Relaxed crystal structures

HfNbN2 (P4/mmm), no spin, relaxed in r2SCAN:
{"group": "P4/mmm", "cell": {"a": 3.156, "c": 4.485}, "sites": [["Hf", "1a", 0, 0, 0], ["Nb", "1d", 0.5, 0.5, 0.5], ["N", "1b", 0, 0, 0.5], ["N", "1c", 0.5, 0.5, 0]]}

Hf3Ta2N3 (I4/mmm), relaxed in PBE:
{"group": "I4/mmm", "cell": {"a": 3.26, "c": 20.49}, "sites": [["Hf", "2b", 0, 0, 0.5], ["Hf", "4e", 0, 0, 0.1159], ["Ta", "4e", 0, 0, 0.2855], ["N", "2a", 0, 0, 0], ["N", "4e", 0, 0, 0.3936]]}

Hf3Ta2N3 (I4/mmm), relaxed in r2SCAN:
{"group": "I4/mmm", "cell": {"a": 3.244, "c": 20.409}, "sites": [["Hf", "2b", 0, 0, 0.5], ["Hf", "4e", 0, 0, 0.117], ["Ta", "4e", 0, 0, 0.2855], ["N", "2a", 0, 0, 0], ["N", "4e", 0, 0, 0.394]]}

Hf3Mo2N3 (I4/mmm), no spin, relaxed in r2SCAN:
{"group": "I4/mmm", "cell": {"a": 3.183, "c": 20.187}, "sites": [["Hf", "2b", 0, 0, 0.5], ["Hf", "4e", 0, 0, 0.1201], ["Mo", "4e", 0, 0, 0.2843], ["N", "2a", 0, 0, 0], ["N", "4e", 0, 0, 0.393]]}

NiHf2N2 (I4/mmm), relaxed in PBE:
{"group": "I4/mmm", "cell": {"a": 3.176, "c": 11.792}, "sites": [["Ni", "2a", 0, 0, 0], ["Hf", "4e", 0, 0, 0.3542], ["N", "4e", 0, 0, 0.1646]]}

CuHf2N2 (I4/mmm), no spin, relaxed in r2SCAN:
{"group": "I4/mmm", "cell": {"a": 3.147, "c": 12.131}, "sites": [["Cu", "2a", 0, 0, 0], ["Hf", "4e", 0, 0, 0.3525], ["N", "4e", 0, 0, 0.1682]]}

NiHfN (P4/nmm), relaxed in PBE:
{"group": "P4/nmm", "origin": 2, "cell": {"a": 3.146, "c": 7.147}, "sites": [["Ni", "2c", 0.25, 0.25, 0.082], ["N", "2c", 0.25, 0.25, 0.3611], ["Hf", "2c", 0.25, 0.25, 0.6769]]}

CoHfN (P4/nmm), relaxed in r2SCAN:
{"group": "P4/nmm", "origin": 2, "cell": {"a": 3.113, "c": 7.267}, "sites": [["Co", "2c", 0.25, 0.25, 0.0748], ["N", "2c", 0.25, 0.25, 0.3631], ["Hf", "2c", 0.25, 0.25, 0.6737]]}

HfNb2N2 (R-3m), relaxed in PBE:
{"group": "R-3m", "cell": {"a": 3.129, "c": 22.966}, "sites": [["Hf", "3a", 0, 0, 0], ["Nb", "6c", 0, 0, 0.2207], ["N", "6c", 0, 0, 0.3907]]}

CrHfN2 (R-3m), relaxed in r2SCAN:
{"group": "R-3m", "cell": {"a": 3.131, "c": 14.412}, "sites": [["Hf", "3a", 0, 0, 0], ["Cr", "3b", 0, 0, 0.5], ["N", "6c", 0, 0, 0.2449]]}

Hf2NbN2 (I4/mmm), relaxed in PBE:
{"group": "I4/mmm", "cell": {"a": 3.174, "c": 13.345}, "sites": [["Nb", "2a", 0, 0, 0], ["Hf", "4e", 0, 0, 0.3375], ["N", "4e", 0, 0, 0.1707]]}

Hf2NbN2 (I4/mmm), relaxed in r2SCAN:
{"group": "I4/mmm", "cell": {"a": 3.15, "c": 13.408}, "sites": [["Nb", "2a", 0, 0, 0], ["Hf", "4e", 0, 0, 0.338], ["N", "4e", 0, 0, 0.1723]]}
